Relaxed structures from a DFT study of a single Cu adatom on Mo(100)

They can include metastable forms and reference structures, such as a clean host or a free molecule. Learned potentials proposed many of the starting structures, and made any amorphous part.

A clean slab (Mo96, net moment 8.5 μB), relaxed in r2SCAN+rVV10 with the first 32 atoms held:
96
Lattice="12.5732 0 0 0 12.5732 0 0 0 23.4" pbc="T T F"
Mo 0 0 2
Mo 3.143 0 2
Mo 6.287 0 2
Mo 9.43 0 2
Mo 0 3.143 2
Mo 3.143 3.143 2
Mo 6.287 3.143 2
Mo 9.43 3.143 2
Mo 0 6.287 2
Mo 3.143 6.287 2
Mo 6.287 6.287 2
Mo 9.43 6.287 2
Mo 0 9.43 2
Mo 3.143 9.43 2
Mo 6.287 9.43 2
Mo 9.43 9.43 2
Mo 1.572 1.572 3.572
Mo 4.715 1.572 3.572
Mo 7.858 1.572 3.572
Mo 11.002 1.572 3.572
Mo 1.572 4.715 3.572
Mo 4.715 4.715 3.572
Mo 7.858 4.715 3.572
Mo 11.002 4.715 3.572
Mo 1.572 7.858 3.572
Mo 4.715 7.858 3.572
Mo 7.858 7.858 3.572
Mo 11.002 7.858 3.572
Mo 1.572 11.002 3.572
Mo 4.715 11.002 3.572
Mo 7.858 11.002 3.572
Mo 11.002 11.002 3.572
Mo 3.145 0.002 5.137
Mo 9.431 0.002 5.137
Mo 0.002 3.145 5.137
Mo 3.142 3.142 5.137
Mo 6.288 3.145 5.137
Mo 9.428 3.142 5.137
Mo 3.145 6.288 5.137
Mo 6.285 6.285 5.137
Mo 9.431 6.288 5.137
Mo 12.572 6.285 5.137
Mo 0.002 9.431 5.137
Mo 3.142 9.428 5.137
Mo 6.288 9.431 5.137
Mo 9.428 9.428 5.137
Mo 6.285 12.572 5.137
Mo 12.572 12.572 5.137
Mo 1.573 1.573 6.696
Mo 4.713 1.57 6.696
Mo 7.86 1.573 6.696
Mo 11 1.57 6.696
Mo 1.57 4.713 6.696
Mo 4.716 4.716 6.696
Mo 7.857 4.713 6.696
Mo 11.003 4.716 6.696
Mo 1.573 7.86 6.696
Mo 4.713 7.857 6.696
Mo 7.86 7.86 6.696
Mo 11 7.857 6.696
Mo 1.57 11 6.696
Mo 4.716 11.003 6.696
Mo 7.857 11 6.696
Mo 11.003 11.003 6.696
Mo 0.01 0.01 8.291
Mo 6.297 0.01 8.291
Mo 6.276 3.133 8.291
Mo 12.563 3.133 8.291
Mo 3.154 3.154 8.291
Mo 9.44 3.154 8.291
Mo 0.01 6.297 8.291
Mo 3.133 6.276 8.291
Mo 6.297 6.297 8.291
Mo 9.419 6.276 8.291
Mo 3.154 9.44 8.291
Mo 6.276 9.419 8.291
Mo 9.44 9.44 8.291
Mo 12.563 9.419 8.291
Mo 3.133 12.563 8.291
Mo 9.419 12.563 8.291
Mo 4.548 1.404 9.73
Mo 10.834 1.404 9.73
Mo 1.739 1.739 9.73
Mo 8.025 1.739 9.73
Mo 1.404 4.548 9.73
Mo 7.691 4.548 9.73
Mo 4.882 4.882 9.73
Mo 11.169 4.882 9.73
Mo 4.548 7.691 9.73
Mo 10.834 7.691 9.73
Mo 1.739 8.025 9.73
Mo 8.025 8.025 9.73
Mo 1.404 10.834 9.73
Mo 7.691 10.834 9.73
Mo 4.882 11.169 9.73
Mo 11.169 11.169 9.73

A clean slab (Mo96), relaxed in PBEsol with the first 32 atoms held:
96
Lattice="12.5184 0 0 0 12.5184 0 0 0 23.298" pbc="T T F"
Mo 0 0 1.991
Mo 3.13 0 1.991
Mo 6.259 0 1.991
Mo 9.389 0 1.991
Mo 0 3.13 1.991
Mo 3.13 3.13 1.991
Mo 6.259 3.13 1.991
Mo 9.389 3.13 1.991
Mo 0 6.259 1.991
Mo 3.13 6.259 1.991
Mo 6.259 6.259 1.991
Mo 9.389 6.259 1.991
Mo 0 9.389 1.991
Mo 3.13 9.389 1.991
Mo 6.259 9.389 1.991
Mo 9.389 9.389 1.991
Mo 1.565 1.565 3.556
Mo 4.694 1.565 3.556
Mo 7.824 1.565 3.556
Mo 10.954 1.565 3.556
Mo 1.565 4.694 3.556
Mo 4.694 4.694 3.556
Mo 7.824 4.694 3.556
Mo 10.954 4.694 3.556
Mo 1.565 7.824 3.556
Mo 4.694 7.824 3.556
Mo 7.824 7.824 3.556
Mo 10.954 7.824 3.556
Mo 1.565 10.954 3.556
Mo 4.694 10.954 3.556
Mo 7.824 10.954 3.556
Mo 10.954 10.954 3.556
Mo 3.132 0.002 5.111
Mo 9.391 0.002 5.111
Mo 0.002 3.132 5.111
Mo 3.128 3.128 5.111
Mo 6.261 3.132 5.111
Mo 9.387 3.128 5.111
Mo 3.132 6.261 5.111
Mo 6.257 6.257 5.111
Mo 9.391 6.261 5.111
Mo 12.516 6.257 5.111
Mo 0.002 9.391 5.111
Mo 3.128 9.387 5.111
Mo 6.261 9.391 5.111
Mo 9.387 9.387 5.111
Mo 6.257 12.516 5.111
Mo 12.516 12.516 5.111
Mo 1.566 1.566 6.664
Mo 4.693 1.564 6.664
Mo 7.825 1.566 6.664
Mo 10.953 1.564 6.664
Mo 1.564 4.693 6.664
Mo 4.696 4.696 6.664
Mo 7.823 4.693 6.664
Mo 10.955 4.696 6.664
Mo 1.566 7.825 6.664
Mo 4.693 7.823 6.664
Mo 7.825 7.825 6.664
Mo 10.953 7.823 6.664
Mo 1.564 10.953 6.664
Mo 4.696 10.955 6.664
Mo 7.823 10.953 6.664
Mo 10.955 10.955 6.664
Mo 0.013 0.013 8.253
Mo 6.272 0.013 8.253
Mo 3.142 3.142 8.253
Mo 6.246 3.117 8.253
Mo 9.402 3.142 8.253
Mo 12.505 3.117 8.253
Mo 3.117 6.246 8.253
Mo 9.376 6.246 8.253
Mo 0.013 6.272 8.253
Mo 6.272 6.272 8.253
Mo 3.142 9.402 8.253
Mo 6.246 9.376 8.253
Mo 9.402 9.402 8.253
Mo 12.505 9.376 8.253
Mo 3.117 12.505 8.253
Mo 9.376 12.505 8.253
Mo 4.553 1.424 9.669
Mo 10.813 1.424 9.669
Mo 1.706 1.706 9.669
Mo 7.965 1.706 9.669
Mo 1.424 4.553 9.669
Mo 7.683 4.553 9.669
Mo 4.835 4.835 9.669
Mo 11.095 4.835 9.669
Mo 4.553 7.683 9.669
Mo 10.813 7.683 9.669
Mo 1.706 7.965 9.669
Mo 7.965 7.965 9.669
Mo 1.424 10.813 9.669
Mo 7.683 10.813 9.669
Mo 4.835 11.095 9.669
Mo 11.095 11.095 9.669

A clean slab (Mo96), relaxed in RPBE with the first 32 atoms held:
96
Lattice="12.6996 0 0 0 12.6996 0 0 0 23.6352" pbc="T T F"
Mo 0 0 2.02
Mo 3.175 0 2.02
Mo 6.35 0 2.02
Mo 9.525 0 2.02
Mo 0 3.175 2.02
Mo 3.175 3.175 2.02
Mo 6.35 3.175 2.02
Mo 9.525 3.175 2.02
Mo 0 6.35 2.02
Mo 3.175 6.35 2.02
Mo 6.35 6.35 2.02
Mo 9.525 6.35 2.02
Mo 0 9.525 2.02
Mo 3.175 9.525 2.02
Mo 6.35 9.525 2.02
Mo 9.525 9.525 2.02
Mo 1.587 1.587 3.607
Mo 4.762 1.587 3.607
Mo 7.937 1.587 3.607
Mo 11.112 1.587 3.607
Mo 1.587 4.762 3.607
Mo 4.762 4.762 3.607
Mo 7.937 4.762 3.607
Mo 11.112 4.762 3.607
Mo 1.587 7.937 3.607
Mo 4.762 7.937 3.607
Mo 7.937 7.937 3.607
Mo 11.112 7.937 3.607
Mo 1.587 11.112 3.607
Mo 4.762 11.112 3.607
Mo 7.937 11.112 3.607
Mo 11.112 11.112 3.607
Mo 3.177 0.002 5.19
Mo 9.527 0.002 5.19
Mo 0.002 3.177 5.19
Mo 3.173 3.173 5.19
Mo 6.352 3.177 5.19
Mo 9.523 3.173 5.19
Mo 6.348 6.348 5.19
Mo 12.698 6.348 5.19
Mo 3.177 6.352 5.19
Mo 9.527 6.352 5.19
Mo 0.002 9.527 5.19
Mo 3.173 9.523 5.19
Mo 6.352 9.527 5.19
Mo 9.523 9.523 5.19
Mo 6.348 12.698 5.19
Mo 12.698 12.698 5.19
Mo 1.589 1.589 6.76
Mo 4.761 1.586 6.76
Mo 7.939 1.589 6.76
Mo 11.111 1.586 6.76
Mo 1.586 4.761 6.76
Mo 4.764 4.764 6.76
Mo 7.936 4.761 6.76
Mo 11.114 4.764 6.76
Mo 1.589 7.939 6.76
Mo 4.761 7.936 6.76
Mo 7.939 7.939 6.76
Mo 11.111 7.936 6.76
Mo 1.586 11.111 6.76
Mo 4.764 11.114 6.76
Mo 7.936 11.111 6.76
Mo 11.114 11.114 6.76
Mo 0.011 0.011 8.375
Mo 6.361 0.011 8.375
Mo 3.186 3.186 8.375
Mo 6.339 3.164 8.375
Mo 9.536 3.186 8.375
Mo 12.689 3.164 8.375
Mo 3.164 6.339 8.375
Mo 9.514 6.339 8.375
Mo 0.011 6.361 8.375
Mo 6.361 6.361 8.375
Mo 3.186 9.536 8.375
Mo 6.339 9.514 8.375
Mo 9.536 9.536 8.375
Mo 12.689 9.514 8.375
Mo 3.164 12.689 8.375
Mo 9.514 12.689 8.375
Mo 4.603 1.428 9.819
Mo 10.952 1.428 9.819
Mo 1.747 1.747 9.819
Mo 8.097 1.747 9.819
Mo 1.428 4.603 9.819
Mo 7.777 4.603 9.819
Mo 4.922 4.922 9.819
Mo 11.272 4.922 9.819
Mo 4.603 7.777 9.819
Mo 10.952 7.777 9.819
Mo 1.747 8.097 9.819
Mo 8.097 8.097 9.819
Mo 1.428 10.952 9.819
Mo 7.777 10.952 9.819
Mo 4.922 11.272 9.819
Mo 11.272 11.272 9.819
